Relaxed structures from a DFT study of an adlayer of CH2CHCH2 on Mo(111)

They can include metastable forms and reference structures, such as a clean host or a free molecule. Learned potentials proposed many of the starting structures, and made any amorphous part.

A slab (C3H5Mo84), relaxed in rev-vdW-DF2 with the first 42 atoms held:
92
Lattice="11.7814 0 0 -5.8907 10.203 0 0 0 27.5" pbc="T T F"
Mo 9.257 0.486 6
Mo 1.683 1.943 6
Mo 5.891 3.401 6
Mo -1.683 4.859 6
Mo 2.525 6.316 6
Mo 6.732 7.774 6
Mo -0.841 9.231 6
Mo 6.732 0.972 6.909
Mo -0.841 2.429 6.909
Mo 3.366 3.887 6.909
Mo 7.574 5.344 6.909
Mo 0 6.802 6.909
Mo 4.208 8.26 6.909
Mo -3.366 9.717 6.909
Mo 0 0 7.818
Mo 4.208 1.458 7.818
Mo 8.415 2.915 7.818
Mo 0.842 4.373 7.818
Mo 5.049 5.83 7.818
Mo -2.525 7.288 7.818
Mo 1.683 8.745 7.818
Mo 9.257 0.486 8.727
Mo 1.683 1.943 8.727
Mo 5.891 3.401 8.727
Mo -1.683 4.859 8.727
Mo 2.525 6.316 8.727
Mo 6.732 7.774 8.727
Mo -0.841 9.231 8.727
Mo 6.732 0.972 9.636
Mo -0.841 2.429 9.636
Mo 3.366 3.887 9.636
Mo 7.574 5.344 9.636
Mo 0 6.802 9.636
Mo 4.208 8.26 9.636
Mo -3.366 9.717 9.636
Mo 0 0 10.545
Mo 4.208 1.458 10.545
Mo 8.415 2.915 10.545
Mo 0.842 4.373 10.545
Mo 5.049 5.83 10.545
Mo -2.525 7.288 10.545
Mo 1.683 8.745 10.545
Mo 9.261 0.489 11.47
Mo 1.677 1.943 11.466
Mo 5.893 3.404 11.46
Mo -1.681 4.853 11.473
Mo 2.524 6.318 11.465
Mo 6.732 7.779 11.461
Mo -0.847 9.23 11.464
Mo 6.734 0.97 12.388
Mo -0.848 2.432 12.405
Mo 3.356 3.885 12.384
Mo 7.577 5.334 12.394
Mo -0.003 6.793 12.399
Mo 4.215 8.263 12.386
Mo -3.373 9.713 12.39
Mo -0.016 0.03 13.326
Mo 4.205 1.453 13.287
Mo 8.442 2.911 13.308
Mo 0.817 4.35 13.302
Mo 5.044 5.835 13.284
Mo -2.53 7.29 13.298
Mo 1.675 8.742 13.289
Mo 9.258 0.478 14.237
Mo 1.674 1.927 14.231
Mo 5.87 3.412 14.246
Mo -1.698 4.872 14.274
Mo 2.524 6.333 14.256
Mo 6.728 7.765 14.25
Mo -0.853 9.234 14.27
Mo 6.732 0.973 15.003
Mo 3.351 3.883 14.995
Mo 7.562 5.335 15.024
Mo -0.006 6.793 15.026
Mo 4.219 8.27 15.026
Mo -3.387 9.717 15.029
Mo -0.843 2.419 15.269
Mo 4.219 1.461 15.734
Mo 5.033 5.832 15.738
Mo -2.547 7.297 15.746
Mo 1.669 8.724 15.734
Mo 8.339 2.898 15.788
Mo 0.888 4.387 15.781
Mo 5.935 10.067 15.834
C -0.604 1.727 17.314
C 9.752 2.09 17.383
C 0.284 2.902 17.404
H 9.077 1.243 17.588
H 1.338 2.654 17.614
H -0.271 0.766 17.805
H 9.557 2.96 18.045
H -0.107 3.688 18.084

A slab (C3H5Mo84), relaxed in rev-vdW-DF2 with the first 42 atoms held:
92
Lattice="11.7814 0 0 -5.8907 10.203 0 0 0 27.5" pbc="T T F"
Mo 9.257 0.486 6
Mo 1.683 1.943 6
Mo 5.891 3.401 6
Mo -1.683 4.859 6
Mo 2.525 6.316 6
Mo 6.732 7.774 6
Mo -0.841 9.231 6
Mo 6.732 0.972 6.909
Mo -0.841 2.429 6.909
Mo 3.366 3.887 6.909
Mo 7.574 5.344 6.909
Mo 0 6.802 6.909
Mo 4.208 8.26 6.909
Mo -3.366 9.717 6.909
Mo 0 0 7.818
Mo 4.208 1.458 7.818
Mo 8.415 2.915 7.818
Mo 0.842 4.373 7.818
Mo 5.049 5.83 7.818
Mo -2.525 7.288 7.818
Mo 1.683 8.745 7.818
Mo 9.257 0.486 8.727
Mo 1.683 1.943 8.727
Mo 5.891 3.401 8.727
Mo -1.683 4.859 8.727
Mo 2.525 6.316 8.727
Mo 6.732 7.774 8.727
Mo -0.841 9.231 8.727
Mo 6.732 0.972 9.636
Mo -0.841 2.429 9.636
Mo 3.366 3.887 9.636
Mo 7.574 5.344 9.636
Mo 0 6.802 9.636
Mo 4.208 8.26 9.636
Mo -3.366 9.717 9.636
Mo 0 0 10.545
Mo 4.208 1.458 10.545
Mo 8.415 2.915 10.545
Mo 0.842 4.373 10.545
Mo 5.049 5.83 10.545
Mo -2.525 7.288 10.545
Mo 1.683 8.745 10.545
Mo 9.259 0.479 11.467
Mo 1.678 1.944 11.47
Mo 5.885 3.402 11.459
Mo -1.676 4.86 11.467
Mo 2.525 6.314 11.464
Mo 6.73 7.776 11.47
Mo -0.843 9.231 11.466
Mo 6.735 0.97 12.393
Mo -0.852 2.424 12.364
Mo 3.359 3.885 12.393
Mo 7.575 5.33 12.393
Mo -0.001 6.789 12.397
Mo 4.21 8.258 12.393
Mo -3.369 9.711 12.4
Mo -0.017 0.033 13.311
Mo 4.21 1.456 13.294
Mo 8.425 2.904 13.254
Mo 0.826 4.357 13.302
Mo 5.05 5.829 13.289
Mo -2.531 7.285 13.294
Mo 1.668 8.746 13.293
Mo 9.235 0.5 14.242
Mo 1.679 1.946 14.254
Mo 5.905 3.393 14.262
Mo -1.704 4.824 14.252
Mo 2.521 6.32 14.264
Mo 6.72 7.782 14.288
Mo -0.853 9.226 14.279
Mo 6.743 0.985 15.032
Mo 3.353 3.891 15.013
Mo 7.572 5.309 15.023
Mo -0.004 6.773 15.023
Mo 4.187 8.27 15.013
Mo -3.372 9.729 15.027
Mo -0.871 2.482 15.146
Mo 4.213 1.454 15.74
Mo 5.041 5.824 15.734
Mo -2.545 7.279 15.729
Mo 1.67 8.727 15.741
Mo 0.858 4.39 15.793
Mo 5.906 10.119 15.754
Mo 8.348 2.911 15.884
C -0.317 3.039 17.343
C 10.195 2.326 17.529
H 10.269 1.24 17.685
H -0.386 4.081 17.739
H 0.553 2.509 17.761
C 8.97 2.926 17.981
H 9.001 3.969 18.316
H 8.27 2.284 18.529

A slab (C3H5Mo84), relaxed in rev-vdW-DF2 with the first 42 atoms held:
92
Lattice="11.7814 0 0 -5.8907 10.203 0 0 0 27.5" pbc="T T F"
Mo 9.257 0.486 6
Mo 1.683 1.943 6
Mo 5.891 3.401 6
Mo -1.683 4.859 6
Mo 2.525 6.316 6
Mo 6.732 7.774 6
Mo -0.841 9.231 6
Mo 6.732 0.972 6.909
Mo -0.841 2.429 6.909
Mo 3.366 3.887 6.909
Mo 7.574 5.344 6.909
Mo 0 6.802 6.909
Mo 4.208 8.26 6.909
Mo -3.366 9.717 6.909
Mo 0 0 7.818
Mo 4.208 1.458 7.818
Mo 8.415 2.915 7.818
Mo 0.842 4.373 7.818
Mo 5.049 5.83 7.818
Mo -2.525 7.288 7.818
Mo 1.683 8.745 7.818
Mo 9.257 0.486 8.727
Mo 1.683 1.943 8.727
Mo 5.891 3.401 8.727
Mo -1.683 4.859 8.727
Mo 2.525 6.316 8.727
Mo 6.732 7.774 8.727
Mo -0.841 9.231 8.727
Mo 6.732 0.972 9.636
Mo -0.841 2.429 9.636
Mo 3.366 3.887 9.636
Mo 7.574 5.344 9.636
Mo 0 6.802 9.636
Mo 4.208 8.26 9.636
Mo -3.366 9.717 9.636
Mo 0 0 10.545
Mo 4.208 1.458 10.545
Mo 8.415 2.915 10.545
Mo 0.842 4.373 10.545
Mo 5.049 5.83 10.545
Mo -2.525 7.288 10.545
Mo 1.683 8.745 10.545
Mo 9.251 0.485 11.452
Mo 1.687 1.952 11.462
Mo 5.89 3.401 11.467
Mo -1.678 4.86 11.469
Mo 2.528 6.317 11.469
Mo 6.734 7.765 11.462
Mo -0.847 9.232 11.469
Mo 6.722 0.967 12.381
Mo -0.834 2.43 12.357
Mo 3.365 3.885 12.398
Mo 7.576 5.334 12.405
Mo 0.002 6.803 12.408
Mo 4.215 8.248 12.359
Mo -3.378 9.716 12.405
Mo 5.886 10.201 13.243
Mo 4.199 1.448 13.299
Mo 8.431 2.918 13.291
Mo 0.825 4.367 13.302
Mo 5.048 5.843 13.3
Mo -2.533 7.294 13.307
Mo 1.689 8.736 13.293
Mo 9.251 0.481 14.13
Mo 1.66 1.922 14.267
Mo 5.893 3.403 14.284
Mo -1.692 4.848 14.278
Mo 2.518 6.319 14.279
Mo 6.722 7.799 14.271
Mo -0.846 9.226 14.289
Mo 6.743 0.969 15.012
Mo 3.357 3.881 15.016
Mo 7.572 5.33 15.034
Mo -0.001 6.811 15.04
Mo -3.429 9.728 15.05
Mo -0.845 2.399 15.065
Mo 4.215 8.278 15.066
Mo 4.188 1.452 15.739
Mo 0.87 4.407 15.746
Mo 5.066 5.782 15.747
Mo -2.538 7.29 15.746
Mo 8.403 2.856 15.77
Mo 1.692 8.789 15.769
Mo 11.631 0.028 15.892
C 10.322 1.584 17.275
H 9.182 1.671 17.329
C 3.95 9.266 17.271
H 2.859 9.607 17.32
C 10.652 0.214 17.745
H -1.008 2.351 17.917
H 4.085 8.386 17.913
H 11.261 0.096 18.648

A slab (C3H5Mo84), relaxed in rev-vdW-DF2 with the first 42 atoms held:
92
Lattice="11.7814 0 0 -5.8907 10.203 0 0 0 27.5" pbc="T T F"
Mo 9.257 0.486 6
Mo 1.683 1.943 6
Mo 5.891 3.401 6
Mo -1.683 4.859 6
Mo 2.525 6.316 6
Mo 6.732 7.774 6
Mo -0.841 9.231 6
Mo 6.732 0.972 6.909
Mo -0.841 2.429 6.909
Mo 3.366 3.887 6.909
Mo 7.574 5.344 6.909
Mo 0 6.802 6.909
Mo 4.208 8.26 6.909
Mo -3.366 9.717 6.909
Mo 0 0 7.818
Mo 4.208 1.458 7.818
Mo 8.415 2.915 7.818
Mo 0.842 4.373 7.818
Mo 5.049 5.83 7.818
Mo -2.525 7.288 7.818
Mo 1.683 8.745 7.818
Mo 9.257 0.486 8.727
Mo 1.683 1.943 8.727
Mo 5.891 3.401 8.727
Mo -1.683 4.859 8.727
Mo 2.525 6.316 8.727
Mo 6.732 7.774 8.727
Mo -0.841 9.231 8.727
Mo 6.732 0.972 9.636
Mo -0.841 2.429 9.636
Mo 3.366 3.887 9.636
Mo 7.574 5.344 9.636
Mo 0 6.802 9.636
Mo 4.208 8.26 9.636
Mo -3.366 9.717 9.636
Mo 0 0 10.545
Mo 4.208 1.458 10.545
Mo 8.415 2.915 10.545
Mo 0.842 4.373 10.545
Mo 5.049 5.83 10.545
Mo -2.525 7.288 10.545
Mo 1.683 8.745 10.545
Mo 9.262 0.49 11.462
Mo 1.682 1.947 11.468
Mo 5.892 3.399 11.466
Mo -1.68 4.863 11.471
Mo 2.527 6.311 11.463
Mo 6.732 7.775 11.462
Mo -0.851 9.227 11.466
Mo 6.732 0.956 12.393
Mo -0.839 2.43 12.395
Mo 3.364 3.879 12.396
Mo 7.575 5.343 12.398
Mo 0.005 6.802 12.365
Mo 4.199 8.257 12.389
Mo -3.365 9.707 12.397
Mo 4.204 1.454 13.295
Mo 8.403 2.911 13.291
Mo 0.826 4.407 13.312
Mo 5.049 5.831 13.291
Mo -2.513 7.285 13.304
Mo 1.672 8.725 13.25
Mo 5.885 10.202 13.29
Mo 2.522 6.331 14.237
Mo 9.237 0.468 14.265
Mo 1.672 1.948 14.282
Mo 5.882 3.401 14.283
Mo -1.695 4.863 14.257
Mo 6.723 7.773 14.264
Mo -0.821 9.213 14.253
Mo 6.737 0.938 15.023
Mo -0.856 2.436 15.013
Mo 3.358 3.9 15.02
Mo 7.578 5.35 15.023
Mo 4.176 8.262 15.023
Mo -3.364 9.695 15.023
Mo -0.021 6.853 15.148
Mo 4.193 1.451 15.73
Mo 8.407 2.892 15.736
Mo 5.054 5.828 15.739
Mo 5.874 10.2 15.735
Mo 0.868 4.293 15.756
Mo -2.563 7.282 15.795
Mo 1.711 8.784 15.879
C -0.804 6.936 17.342
C 0.629 7.188 17.535
H 1.26 6.302 17.697
H -1.412 7.785 17.742
H -1.142 5.974 17.756
C 1.193 8.432 17.978
H 0.505 9.224 18.298
H 2.14 8.389 18.528

A slab (C6H10Mo84), relaxed in rev-vdW-DF2 with the first 42 atoms held:
100
Lattice="11.7814 0 0 -5.8907 10.203 0 0 0 27.5" pbc="T T F"
Mo 9.257 0.486 6
Mo 1.683 1.943 6
Mo 5.891 3.401 6
Mo -1.683 4.859 6
Mo 2.525 6.316 6
Mo 6.732 7.774 6
Mo -0.841 9.231 6
Mo 6.732 0.972 6.909
Mo -0.841 2.429 6.909
Mo 3.366 3.887 6.909
Mo 7.574 5.344 6.909
Mo 0 6.802 6.909
Mo 4.208 8.26 6.909
Mo -3.366 9.717 6.909
Mo 0 0 7.818
Mo 4.208 1.458 7.818
Mo 8.415 2.915 7.818
Mo 0.842 4.373 7.818
Mo 5.049 5.83 7.818
Mo -2.525 7.288 7.818
Mo 1.683 8.745 7.818
Mo 9.257 0.486 8.727
Mo 1.683 1.943 8.727
Mo 5.891 3.401 8.727
Mo -1.683 4.859 8.727
Mo 2.525 6.316 8.727
Mo 6.732 7.774 8.727
Mo -0.841 9.231 8.727
Mo 6.732 0.972 9.636
Mo -0.841 2.429 9.636
Mo 3.366 3.887 9.636
Mo 7.574 5.344 9.636
Mo 0 6.802 9.636
Mo 4.208 8.26 9.636
Mo -3.366 9.717 9.636
Mo 0 0 10.545
Mo 4.208 1.458 10.545
Mo 8.415 2.915 10.545
Mo 0.842 4.373 10.545
Mo 5.049 5.83 10.545
Mo -2.525 7.288 10.545
Mo 1.683 8.745 10.545
Mo 9.261 0.488 11.472
Mo 1.682 1.942 11.469
Mo 5.892 3.403 11.457
Mo -1.682 4.85 11.473
Mo 2.519 6.317 11.467
Mo 6.732 7.778 11.461
Mo -0.847 9.233 11.467
Mo 6.73 0.971 12.381
Mo -0.842 2.42 12.393
Mo 3.352 3.882 12.38
Mo 7.585 5.337 12.38
Mo -0.012 6.793 12.399
Mo 4.215 8.269 12.384
Mo -3.378 9.717 12.354
Mo 0.016 0.022 13.318
Mo 4.195 1.446 13.298
Mo 8.443 2.906 13.31
Mo 0.812 4.346 13.31
Mo 5.036 5.839 13.29
Mo -2.54 7.313 13.304
Mo 1.68 8.738 13.297
Mo 9.282 0.476 14.229
Mo 1.661 1.92 14.207
Mo 5.867 3.424 14.203
Mo 2.506 6.336 14.237
Mo 6.721 7.771 14.182
Mo -0.855 9.228 14.228
Mo -1.697 4.866 14.254
Mo 6.718 0.977 14.994
Mo 3.354 3.878 14.997
Mo 7.568 5.352 15.017
Mo -0.032 6.789 15.04
Mo 4.246 8.287 15.036
Mo -3.346 9.721 15.126
Mo -0.859 2.384 15.266
Mo 5.025 5.802 15.736
Mo 1.673 8.724 15.729
Mo 4.25 1.484 15.789
Mo 8.305 2.909 15.782
Mo 0.884 4.367 15.782
Mo -2.538 7.212 15.812
Mo 5.926 10.028 15.976
C 3.24 0.054 17.295
C -0.645 1.743 17.325
C -3.419 8.997 17.262
C 9.73 2.155 17.374
C 0.295 2.874 17.415
H 9.024 1.337 17.599
H 1.339 2.59 17.623
H -2.798 8.104 17.642
H -1.588 10.119 17.593
C -4.825 9.037 17.736
H -0.369 0.764 17.812
H 6.514 8.036 17.834
H 2.741 0.857 17.868
H 9.557 3.059 17.995
H -0.061 3.679 18.093
H -4.94 9.589 18.685

A slab (C6H10Mo84), relaxed in rev-vdW-DF2 with the first 42 atoms held:
100
Lattice="11.7814 0 0 -5.8907 10.203 0 0 0 27.5" pbc="T T F"
Mo 9.257 0.486 6
Mo 1.683 1.943 6
Mo 5.891 3.401 6
Mo -1.683 4.859 6
Mo 2.525 6.316 6
Mo 6.732 7.774 6
Mo -0.841 9.231 6
Mo 6.732 0.972 6.909
Mo -0.841 2.429 6.909
Mo 3.366 3.887 6.909
Mo 7.574 5.344 6.909
Mo 0 6.802 6.909
Mo 4.208 8.26 6.909
Mo -3.366 9.717 6.909
Mo 0 0 7.818
Mo 4.208 1.458 7.818
Mo 8.415 2.915 7.818
Mo 0.842 4.373 7.818
Mo 5.049 5.83 7.818
Mo -2.525 7.288 7.818
Mo 1.683 8.745 7.818
Mo 9.257 0.486 8.727
Mo 1.683 1.943 8.727
Mo 5.891 3.401 8.727
Mo -1.683 4.859 8.727
Mo 2.525 6.316 8.727
Mo 6.732 7.774 8.727
Mo -0.841 9.231 8.727
Mo 6.732 0.972 9.636
Mo -0.841 2.429 9.636
Mo 3.366 3.887 9.636
Mo 7.574 5.344 9.636
Mo 0 6.802 9.636
Mo 4.208 8.26 9.636
Mo -3.366 9.717 9.636
Mo 0 0 10.545
Mo 4.208 1.458 10.545
Mo 8.415 2.915 10.545
Mo 0.842 4.373 10.545
Mo 5.049 5.83 10.545
Mo -2.525 7.288 10.545
Mo 1.683 8.745 10.545
Mo 9.267 0.494 11.466
Mo 1.676 1.944 11.47
Mo 5.893 3.4 11.462
Mo -1.68 4.858 11.475
Mo 2.527 6.311 11.462
Mo 6.733 7.78 11.457
Mo -0.856 9.226 11.465
Mo 6.737 0.958 12.381
Mo -0.844 2.438 12.404
Mo 3.356 3.881 12.378
Mo 7.578 5.336 12.39
Mo 0.006 6.796 12.359
Mo 4.207 8.265 12.375
Mo -3.368 9.707 12.386
Mo 1.67 8.724 13.247
Mo -0.013 0.026 13.33
Mo 4.206 1.449 13.295
Mo 8.436 2.909 13.31
Mo 0.807 4.383 13.314
Mo 5.047 5.835 13.287
Mo -2.51 7.285 13.315
Mo 9.246 0.468 14.214
Mo 1.672 1.938 14.214
Mo 5.869 3.411 14.23
Mo -1.703 4.872 14.235
Mo 2.526 6.348 14.199
Mo 6.726 7.765 14.216
Mo -0.823 9.218 14.23
Mo 6.746 0.946 15.003
Mo 3.348 3.896 14.992
Mo 7.562 5.346 15.021
Mo 4.195 8.272 15.026
Mo -3.381 9.698 15.03
Mo -0.014 6.844 15.145
Mo -0.847 2.414 15.262
Mo 4.221 1.45 15.724
Mo 5.046 5.83 15.738
Mo 8.338 2.889 15.783
Mo 0.904 4.325 15.792
Mo -2.578 7.296 15.797
Mo 5.926 10.069 15.828
Mo 1.702 8.755 15.865
C -0.599 1.724 17.311
C -0.827 6.938 17.334
C 9.761 2.108 17.373
C 0.305 2.894 17.437
C 0.611 7.147 17.525
H 9.07 1.27 17.576
H 1.353 2.621 17.652
H -1.198 5.987 17.75
H 1.215 6.245 17.706
H -1.414 7.808 17.722
H -0.292 0.762 17.814
H 9.575 2.98 18.038
C 1.215 8.38 17.962
H -0.077 3.644 18.164
H 0.548 9.183 18.299
H 2.16 8.302 18.513

A slab (C6H10Mo84), relaxed in rev-vdW-DF2 with the first 42 atoms held:
100
Lattice="11.7814 0 0 -5.8907 10.203 0 0 0 27.5" pbc="T T F"
Mo 9.257 0.486 6
Mo 1.683 1.943 6
Mo 5.891 3.401 6
Mo -1.683 4.859 6
Mo 2.525 6.316 6
Mo 6.732 7.774 6
Mo -0.841 9.231 6
Mo 6.732 0.972 6.909
Mo -0.841 2.429 6.909
Mo 3.366 3.887 6.909
Mo 7.574 5.344 6.909
Mo 0 6.802 6.909
Mo 4.208 8.26 6.909
Mo -3.366 9.717 6.909
Mo 0 0 7.818
Mo 4.208 1.458 7.818
Mo 8.415 2.915 7.818
Mo 0.842 4.373 7.818
Mo 5.049 5.83 7.818
Mo -2.525 7.288 7.818
Mo 1.683 8.745 7.818
Mo 9.257 0.486 8.727
Mo 1.683 1.943 8.727
Mo 5.891 3.401 8.727
Mo -1.683 4.859 8.727
Mo 2.525 6.316 8.727
Mo 6.732 7.774 8.727
Mo -0.841 9.231 8.727
Mo 6.732 0.972 9.636
Mo -0.841 2.429 9.636
Mo 3.366 3.887 9.636
Mo 7.574 5.344 9.636
Mo 0 6.802 9.636
Mo 4.208 8.26 9.636
Mo -3.366 9.717 9.636
Mo 0 0 10.545
Mo 4.208 1.458 10.545
Mo 8.415 2.915 10.545
Mo 0.842 4.373 10.545
Mo 5.049 5.83 10.545
Mo -2.525 7.288 10.545
Mo 1.683 8.745 10.545
Mo 9.254 0.492 11.476
Mo 1.676 1.945 11.464
Mo 5.896 3.394 11.468
Mo -1.683 4.853 11.469
Mo 2.519 6.321 11.456
Mo 6.731 7.772 11.463
Mo -0.836 9.233 11.476
Mo 6.73 0.963 12.399
Mo -0.863 2.427 12.395
Mo 3.362 3.877 12.365
Mo 7.579 5.321 12.38
Mo 0.003 6.803 12.382
Mo 4.21 8.264 12.377
Mo -3.367 9.714 12.386
Mo 11.762 0.022 13.302
Mo 4.23 1.448 13.293
Mo 8.422 2.884 13.343
Mo 0.815 4.352 13.313
Mo 5.049 5.823 13.287
Mo -2.529 7.285 13.3
Mo 1.664 8.775 13.323
Mo 9.248 0.484 14.216
Mo 1.647 1.952 14.195
Mo 5.884 3.395 14.214
Mo -1.674 4.864 14.201
Mo 2.526 6.315 14.185
Mo 6.726 7.748 14.227
Mo -0.855 9.218 14.264
Mo 3.34 3.889 14.994
Mo 7.577 5.315 15.017
Mo 0.014 6.785 15.028
Mo 4.207 8.247 15.002
Mo -3.388 9.717 15.002
Mo 6.728 0.979 15.261
Mo -0.845 2.46 15.267
Mo 5.026 5.83 15.732
Mo -2.552 7.281 15.735
Mo 4.144 1.478 15.757
Mo 0.957 4.488 15.834
Mo 1.731 8.653 15.805
Mo -5.851 10.156 15.776
Mo 8.463 3.028 15.882
C 7.134 1.51 17.334
C -0.278 3.028 17.289
C 7.671 0.148 17.362
C -0.016 1.578 17.358
C 5.668 1.578 17.408
H 1.048 1.319 17.53
C -1.713 3.345 17.514
H 8.752 0.072 17.552
H 5.285 2.584 17.663
H -1.904 4.416 17.68
H 7.709 2.346 17.809
H 0.499 3.702 17.769
H 5.218 0.782 18.036
H 1.182 9.659 18.001
H 11.084 1.044 18.053
H 9.664 2.732 18.343

A slab (C6H10Mo84), relaxed in rev-vdW-DF2 with the first 42 atoms held:
100
Lattice="11.7814 0 0 -5.8907 10.203 0 0 0 27.5" pbc="T T F"
Mo 9.257 0.486 6
Mo 1.683 1.943 6
Mo 5.891 3.401 6
Mo -1.683 4.859 6
Mo 2.525 6.316 6
Mo 6.732 7.774 6
Mo -0.841 9.231 6
Mo 6.732 0.972 6.909
Mo -0.841 2.429 6.909
Mo 3.366 3.887 6.909
Mo 7.574 5.344 6.909
Mo 0 6.802 6.909
Mo 4.208 8.26 6.909
Mo -3.366 9.717 6.909
Mo 0 0 7.818
Mo 4.208 1.458 7.818
Mo 8.415 2.915 7.818
Mo 0.842 4.373 7.818
Mo 5.049 5.83 7.818
Mo -2.525 7.288 7.818
Mo 1.683 8.745 7.818
Mo 9.257 0.486 8.727
Mo 1.683 1.943 8.727
Mo 5.891 3.401 8.727
Mo -1.683 4.859 8.727
Mo 2.525 6.316 8.727
Mo 6.732 7.774 8.727
Mo -0.841 9.231 8.727
Mo 6.732 0.972 9.636
Mo -0.841 2.429 9.636
Mo 3.366 3.887 9.636
Mo 7.574 5.344 9.636
Mo 0 6.802 9.636
Mo 4.208 8.26 9.636
Mo -3.366 9.717 9.636
Mo 0 0 10.545
Mo 4.208 1.458 10.545
Mo 8.415 2.915 10.545
Mo 0.842 4.373 10.545
Mo 5.049 5.83 10.545
Mo -2.525 7.288 10.545
Mo 1.683 8.745 10.545
Mo 9.26 0.49 11.471
Mo 1.677 1.942 11.47
Mo 5.894 3.407 11.467
Mo -1.679 4.848 11.467
Mo 2.524 6.317 11.461
Mo 6.724 7.771 11.463
Mo -0.841 9.235 11.46
Mo 6.737 0.974 12.38
Mo -0.849 2.431 12.403
Mo 3.359 3.887 12.384
Mo 7.584 5.335 12.358
Mo -0.009 6.796 12.384
Mo 4.219 8.256 12.381
Mo -3.373 9.701 12.384
Mo 11.767 0.023 13.326
Mo 4.197 1.45 13.29
Mo 8.428 2.945 13.316
Mo 0.819 4.353 13.307
Mo 5.063 5.828 13.304
Mo -2.534 7.266 13.261
Mo 1.675 8.743 13.292
Mo 9.252 0.482 14.215
Mo 1.671 1.935 14.227
Mo 5.875 3.413 14.216
Mo -1.69 4.889 14.221
Mo 2.52 6.33 14.217
Mo 6.758 7.745 14.22
Mo -0.867 9.221 14.232
Mo 6.728 0.981 14.994
Mo 3.358 3.899 14.999
Mo -0.021 6.808 15.027
Mo 4.222 8.246 15.026
Mo -3.382 9.684 15.027
Mo 7.546 5.385 15.155
Mo -0.84 2.419 15.263
Mo 4.221 1.436 15.726
Mo 1.658 8.724 15.732
Mo 8.399 2.824 15.793
Mo 0.892 4.399 15.783
Mo 5.008 5.83 15.791
Mo 5.923 10.075 15.81
Mo -2.502 7.342 15.877
C -0.613 1.707 17.308
C 6.772 5.492 17.347
C 9.724 2.02 17.442
C 0.226 2.921 17.384
C 8.2 5.767 17.544
H 9.096 1.133 17.631
H 1.291 2.719 17.596
H 8.838 4.891 17.715
H 6.148 6.335 17.736
H -0.221 0.777 17.812
H 6.445 4.531 17.773
C -3.031 7.02 17.975
H -0.196 3.699 18.054
H 9.535 2.814 18.198
H -3.723 7.814 18.28
H -2.087 6.99 18.532

A slab (C9H15Mo84), relaxed in rev-vdW-DF2 with the first 42 atoms held:
108
Lattice="11.7814 0 0 -5.8907 10.203 0 0 0 27.5" pbc="T T F"
Mo 9.257 0.486 6
Mo 1.683 1.943 6
Mo 5.891 3.401 6
Mo -1.683 4.859 6
Mo 2.525 6.316 6
Mo 6.732 7.774 6
Mo -0.841 9.231 6
Mo 6.732 0.972 6.909
Mo -0.841 2.429 6.909
Mo 3.366 3.887 6.909
Mo 7.574 5.344 6.909
Mo 0 6.802 6.909
Mo 4.208 8.26 6.909
Mo -3.366 9.717 6.909
Mo 0 0 7.818
Mo 4.208 1.458 7.818
Mo 8.415 2.915 7.818
Mo 0.842 4.373 7.818
Mo 5.049 5.83 7.818
Mo -2.525 7.288 7.818
Mo 1.683 8.745 7.818
Mo 9.257 0.486 8.727
Mo 1.683 1.943 8.727
Mo 5.891 3.401 8.727
Mo -1.683 4.859 8.727
Mo 2.525 6.316 8.727
Mo 6.732 7.774 8.727
Mo -0.841 9.231 8.727
Mo 6.732 0.972 9.636
Mo -0.841 2.429 9.636
Mo 3.366 3.887 9.636
Mo 7.574 5.344 9.636
Mo 0 6.802 9.636
Mo 4.208 8.26 9.636
Mo -3.366 9.717 9.636
Mo 0 0 10.545
Mo 4.208 1.458 10.545
Mo 8.415 2.915 10.545
Mo 0.842 4.373 10.545
Mo 5.049 5.83 10.545
Mo -2.525 7.288 10.545
Mo 1.683 8.745 10.545
Mo 9.252 0.492 11.467
Mo 1.683 1.939 11.462
Mo 5.893 3.396 11.467
Mo -1.678 4.864 11.46
Mo 2.528 6.322 11.474
Mo 6.731 7.769 11.474
Mo -0.846 9.227 11.465
Mo -3.372 9.72 12.346
Mo 6.724 0.957 12.352
Mo -0.843 2.414 12.379
Mo 3.376 3.873 12.383
Mo 7.577 5.34 12.379
Mo 0.013 6.821 12.391
Mo 4.21 8.265 12.362
Mo 4.204 1.418 13.297
Mo 8.41 2.907 13.302
Mo 0.846 4.379 13.296
Mo 5.033 5.838 13.307
Mo -2.531 7.297 13.316
Mo 1.692 8.782 13.311
Mo 5.89 10.168 13.303
Mo 9.252 0.477 14.178
Mo 1.676 1.935 14.173
Mo 5.881 3.355 14.203
Mo -1.652 4.867 14.199
Mo 2.524 6.346 14.226
Mo 6.725 7.789 14.207
Mo -0.849 9.245 14.195
Mo -0.831 2.391 15.012
Mo 3.376 3.829 15.021
Mo 7.572 5.337 15
Mo 0.015 6.857 15.035
Mo 6.7 1.023 15.145
Mo -3.4 9.691 15.124
Mo 4.162 8.229 15.155
Mo 0.814 4.385 15.723
Mo 8.449 3.007 15.779
Mo 5.047 5.743 15.772
Mo -2.538 7.22 15.796
Mo 11.701 0.059 15.913
Mo 1.577 8.785 15.936
Mo 4.09 1.471 15.952
C 6.055 0.941 17.274
C 7.174 1.889 17.279
C 4.333 7.269 17.296
C 3.604 8.546 17.276
C -3.345 8.811 17.288
C -3.929 10.162 17.278
H 6.878 2.931 17.535
H 3.699 6.399 17.585
H -4.059 8.007 17.562
C 4.41 9.739 17.65
H 9.7 0.451 17.748
H 5.096 1.395 17.697
H 2.556 8.464 17.715
C 0.487 9.755 17.691
H -5.011 10.188 17.652
C 2.783 1.089 17.761
H -0.403 9.124 17.827
H 8.054 1.538 17.851
H 2.199 2.006 17.918
H 5.288 7.308 17.856
H -2.394 8.748 17.854
H 4.983 9.571 18.581
H 1.109 9.727 18.604
H 3.363 0.842 18.666
